Relaxed structures from a DFT study of these cases:
- Ta on Al's site paired with interstitial Al in Al3Ta (I4/mmm)
- interstitial Ta in Al3Ta (I4/mmm)
- Ta on Al's site in Al3Ta (I4/mmm)
- Al on Ta's site in Al3Ta (I4/mmm)
- Ta vacancy in Al3Ta (I4/mmm)
- Al vacancy in Al3Ta (I4/mmm)

They can include metastable forms and reference structures, such as a clean host or a free molecule. Learned potentials proposed many of the starting structures, and made any amorphous part.

A periodic cell (Al82Ta26), relaxed in r2SCAN:
108
Lattice="-11.5058 0 0 0 11.5058 0 5.7529 -5.7529 -12.7565" pbc="T T T"
Al 3.829 -3.835 -12.751
Al -3.835 0.006 -12.751
Al -3.836 -3.835 -12.727
Al 0.006 -3.835 -12.75
Ta -5.749 -1.922 -12.731
Ta -1.922 -1.922 -12.731
Al -3.835 3.829 -12.75
Ta -5.749 5.757 -12.731
Ta -1.922 5.757 -12.731
Al -5.794 -3.835 -10.62
Al -1.878 -3.835 -10.618
Al 1.917 -3.836 -10.644
Al -3.836 -1.877 -10.62
Al 0.012 -1.903 -10.625
Al 3.823 -1.903 -10.626
Al -5.768 0.012 -10.626
Al -1.903 0.012 -10.625
Al 1.917 0.008 -10.639
Al -3.835 1.917 -10.644
Al 0.008 1.918 -10.639
Al 3.827 1.918 -10.639
Al -5.768 3.823 -10.625
Al -1.903 3.823 -10.625
Al 1.917 3.828 -10.639
Al -3.836 5.713 -10.619
Al 0.012 5.738 -10.625
Al 3.823 5.738 -10.625
Al -3.84 -3.831 -8.505
Ta 0.021 -3.836 -8.505
Ta 3.815 -3.836 -8.505
Al -5.767 -1.904 -8.505
Al -1.906 -1.907 -8.505
Al 1.918 -1.904 -8.505
Ta -3.835 0.02 -8.505
Ta 0.013 0.013 -8.505
Ta 3.821 0.014 -8.505
Al -5.767 1.917 -8.505
Al -1.904 1.918 -8.505
Al 1.917 1.918 -8.505
Ta -3.835 3.814 -8.505
Ta 0.013 3.822 -8.505
Ta 3.822 3.822 -8.505
Al -5.764 5.74 -8.505
Al -1.908 5.743 -8.505
Al 1.918 5.739 -8.505
Al -7.684 -1.903 -6.384
Al -3.836 -1.877 -6.389
Al 0.012 -1.903 -6.384
Al -5.768 0.013 -6.384
Al -1.903 0.012 -6.384
Al 1.917 0.008 -6.37
Al -7.679 1.918 -6.37
Al -3.835 1.918 -6.365
Al 0.007 1.918 -6.37
Al -5.767 3.823 -6.384
Al -1.903 3.823 -6.384
Al 1.917 3.828 -6.37
Al -7.683 5.738 -6.384
Al -3.836 5.713 -6.391
Al 0.012 5.738 -6.384
Al -5.794 7.671 -6.389
Al -1.878 7.671 -6.391
Al 1.917 7.67 -6.365
Ta -5.749 -1.922 -4.278
Ta -1.922 -1.922 -4.278
Al -3.835 0.006 -4.259
Al -3.835 3.829 -4.259
Ta -5.749 5.757 -4.278
Ta -1.922 5.757 -4.278
Al -7.677 7.671 -4.258
Al -3.836 7.671 -4.282
Al 0.006 7.67 -4.259
Ta -9.588 -1.912 -4.243
Al -7.67 -0.001 -4.247
Al -0.001 -0.001 -4.247
Ta -9.588 1.918 -4.232
Ta -5.758 1.918 -4.243
Ta -1.912 1.918 -4.243
Al -7.67 3.836 -4.247
Al -0.001 3.836 -4.247
Ta -9.588 5.747 -4.243
Al -9.588 0.003 -2.118
Al -5.752 0.002 -2.126
Al -1.919 0.001 -2.126
Al -7.674 1.918 -2.118
Al -3.836 1.918 -2.126
Al 0.003 1.918 -2.118
Al -9.588 3.832 -2.118
Al -5.752 3.834 -2.126
Al -1.919 3.834 -2.127
Al -7.672 5.754 -2.126
Al -3.836 5.756 -2.135
Al 0.001 5.755 -2.127
Al -9.588 7.671 -2.126
Al -5.75 7.671 -2.134
Al -1.921 7.671 -2.135
Al -7.672 9.587 -2.126
Al -3.836 9.585 -2.135
Al 0.001 9.587 -2.126
Ta -3.835 -0.005 -0.01
Ta -3.835 3.841 -0.01
Al -5.754 5.752 -0.006
Al -1.917 5.752 -0.006
Ta -7.665 7.67 -0.01
Ta -3.836 7.67 -0.02
Ta -0.005 7.67 -0.01
Al -5.754 9.589 -0.006
Al -1.917 9.589 -0.006

A periodic cell (Al80Ta28), relaxed in r2SCAN:
108
Lattice="-11.5058 0 0 0 11.5058 0 5.7529 -5.7529 -12.7565" pbc="T T T"
Al -3.836 -3.835 -12.742
Ta -5.749 -1.923 -12.741
Ta -1.923 -1.922 -12.741
Ta -5.749 5.758 -12.741
Ta -1.923 5.758 -12.741
Al -5.752 -3.835 -10.616
Al -1.92 -3.835 -10.616
Al 1.917 -3.835 -10.63
Al -3.836 -1.919 -10.616
Al -0.001 -1.917 -10.63
Al 3.835 -1.917 -10.63
Al -5.754 -0.001 -10.63
Al -1.917 -0.001 -10.63
Al 1.917 0.002 -10.645
Al -3.836 1.918 -10.63
Al 0.001 1.918 -10.645
Al 3.833 1.918 -10.645
Al -5.754 3.836 -10.63
Al -1.917 3.836 -10.63
Al 1.917 3.833 -10.645
Al -3.836 5.755 -10.616
Al -0.001 5.752 -10.63
Al 3.836 5.752 -10.63
Al -5.757 -1.915 -8.492
Al -1.915 -1.915 -8.491
Al 1.917 -1.916 -8.505
Ta -3.836 -0.002 -8.499
Ta 0.004 0.005 -8.519
Ta 3.83 0.005 -8.519
Al -5.755 1.918 -8.505
Al -1.916 1.918 -8.505
Al 1.917 1.918 -8.519
Ta -3.836 3.837 -8.499
Ta 0.004 3.83 -8.519
Ta 3.83 3.83 -8.519
Al -5.757 5.75 -8.492
Al -1.915 5.75 -8.491
Al 1.917 5.751 -8.505
Ta -7.669 7.67 -8.499
Ta -3.836 7.67 -8.466
Ta -0.003 7.67 -8.499
Al -7.684 -1.905 -6.38
Al -3.836 -1.89 -6.353
Al 0.012 -1.905 -6.38
Al -5.766 0.013 -6.38
Al -1.906 0.013 -6.38
Al 1.917 0.008 -6.389
Al -7.679 1.917 -6.389
Al -3.836 1.917 -6.375
Al 0.008 1.918 -6.389
Al -5.766 3.822 -6.38
Al -1.906 3.823 -6.38
Al 1.917 3.827 -6.389
Al -7.684 5.74 -6.38
Al -3.836 5.725 -6.353
Al 0.012 5.74 -6.38
Al -5.781 7.67 -6.353
Al -1.89 7.671 -6.353
Al 1.917 7.67 -6.375
Ta -5.804 -1.867 -4.252
Ta -1.867 -1.867 -4.252
Ta 1.917 -1.915 -4.252
Al -7.691 0.02 -4.252
Al -3.836 0.002 -4.251
Al 0.02 0.02 -4.252
Ta -5.756 1.918 -4.252
Ta -1.916 1.918 -4.252
Ta 1.917 1.918 -4.252
Al -7.692 3.815 -4.252
Al -3.836 3.833 -4.253
Al 0.02 3.815 -4.252
Ta -5.805 5.702 -4.252
Ta -1.867 5.702 -4.252
Ta 1.917 5.751 -4.252
Al -7.673 7.67 -4.252
Ta -3.836 7.67 -4.252
Al 0.002 7.67 -4.252
Al -3.836 5.725 -2.151
Al -5.781 7.67 -2.151
Al -1.89 7.671 -2.151
Al -3.836 9.616 -2.151
Al -9.589 0.008 -2.115
Al -5.766 0.013 -2.124
Al -1.906 0.013 -2.124
Al -7.679 1.918 -2.115
Al -3.836 1.918 -2.13
Al 0.008 1.918 -2.115
Al -9.589 3.827 -2.115
Al -5.766 3.822 -2.124
Al -1.906 3.822 -2.124
Al -7.684 5.74 -2.124
Al 0.012 5.74 -2.124
Al -9.589 7.67 -2.129
Al -7.684 9.601 -2.124
Al 0.012 9.601 -2.124
Ta -3.836 -0.002 -0.006
Al -5.755 1.918 0.001
Al -1.916 1.918 0.001
Ta -3.836 3.837 -0.006
Al -5.756 5.75 -0.013
Al -1.915 5.75 -0.012
Al -9.589 5.751 0.001
Ta -7.669 7.671 -0.006
Ta -3.836 7.67 -0.038
Ta -0.003 7.671 -0.006
Al -9.589 9.59 0.001
Al -5.756 9.591 -0.012
Al -1.915 9.591 -0.013

A periodic cell (Al80Ta28), relaxed in r2SCAN:
108
Lattice="-11.5058 0 0 0 11.5058 0 5.7529 -5.7529 -12.7565" pbc="T T T"
Al -3.836 -3.835 -12.751
Al -0.002 -3.835 -12.752
Ta -1.919 5.752 -12.755
Al -1.919 -3.835 -10.652
Al -5.757 -3.835 -10.627
Al 1.92 -3.835 -10.627
Al -3.825 -1.903 -10.634
Al -0.012 -1.904 -10.634
Al 3.834 -1.915 -10.628
Al -5.759 -0.001 -10.632
Al -1.918 0.005 -10.636
Al 1.922 -0.001 -10.632
Al -3.839 1.918 -10.636
Al 0.001 1.918 -10.636
Al 3.834 1.918 -10.634
Al -5.759 3.837 -10.632
Al -1.919 3.831 -10.636
Al 1.922 3.837 -10.633
Al -3.825 5.739 -10.634
Al -0.012 5.739 -10.634
Al 3.834 5.751 -10.628
Al -5.762 -1.908 -8.495
Al -1.92 -1.909 -8.472
Al 1.925 -1.908 -8.495
Ta -3.847 0.01 -8.517
Ta 0.009 0.009 -8.516
Ta 3.834 0.003 -8.505
Al -5.758 1.918 -8.515
Al -1.919 1.918 -8.528
Al 1.919 1.917 -8.515
Ta -3.846 3.825 -8.517
Ta 0.009 3.826 -8.517
Ta 3.834 3.833 -8.505
Al -5.762 5.744 -8.495
Al -1.919 5.745 -8.47
Al 1.924 5.744 -8.496
Ta -7.672 7.671 -8.493
Ta -3.837 7.67 -8.477
Ta -0.001 7.671 -8.477
Al -7.671 -1.909 -6.367
Al -3.872 -1.881 -6.378
Al 0.035 -1.882 -6.378
Al -5.765 0.011 -6.378
Al -1.919 0.014 -6.409
Al 1.927 0.011 -6.378
Al -7.672 1.918 -6.378
Al -3.844 1.918 -6.389
Al 0.007 1.918 -6.389
Al -5.765 3.825 -6.378
Al -1.919 3.822 -6.409
Al 1.927 3.825 -6.378
Al -7.672 5.745 -6.368
Al -3.873 5.717 -6.378
Al 0.035 5.718 -6.378
Ta -1.919 7.671 -6.378
Al -5.768 7.671 -6.346
Al 1.931 7.671 -6.347
Ta -1.919 -1.917 -4.279
Al -3.846 0.009 -4.26
Al 0.008 0.008 -4.261
Ta -9.587 1.918 -4.251
Ta -5.757 1.918 -4.251
Ta -1.919 1.918 -4.263
Al -3.846 3.828 -4.26
Al 0.008 3.828 -4.26
Ta -1.919 5.753 -4.279
Al -3.845 7.671 -4.284
Al 0.007 7.671 -4.285
Ta -9.579 -1.908 -4.239
Ta -5.763 -1.907 -4.239
Al -7.672 0.004 -4.241
Al -7.672 3.832 -4.241
Ta -9.58 5.743 -4.239
Ta -5.764 5.743 -4.239
Al -7.671 7.671 -4.228
Al -9.591 0.005 -2.124
Al -5.753 0.006 -2.124
Al -1.919 0.004 -2.13
Al -7.672 1.918 -2.122
Al -3.838 1.918 -2.128
Al 0.001 1.918 -2.128
Al -9.591 3.83 -2.124
Al -5.753 3.83 -2.124
Al -1.919 3.832 -2.13
Al -7.672 5.751 -2.119
Al -3.85 5.764 -2.122
Al 0.013 5.764 -2.122
Al -9.585 7.671 -2.12
Al -5.759 7.671 -2.12
Al -1.919 7.671 -2.103
Al -7.672 9.591 -2.119
Al -3.85 9.578 -2.122
Al 0.013 9.578 -2.122
Ta -3.835 0.002 0
Ta -0.003 0.002 0
Al -1.919 1.918 0
Ta -7.672 3.836 0.001
Ta -3.834 3.834 0
Ta -0.003 3.834 0
Al -9.589 5.754 0.001
Al -5.755 5.754 0.001
Al -1.919 5.754 -0.004
Ta -7.672 7.671 0
Ta -3.837 7.671 -0.001
Ta 0 7.671 -0.001
Al -9.589 9.588 0.001
Al -5.755 9.588 0
Al -1.919 9.588 -0.004
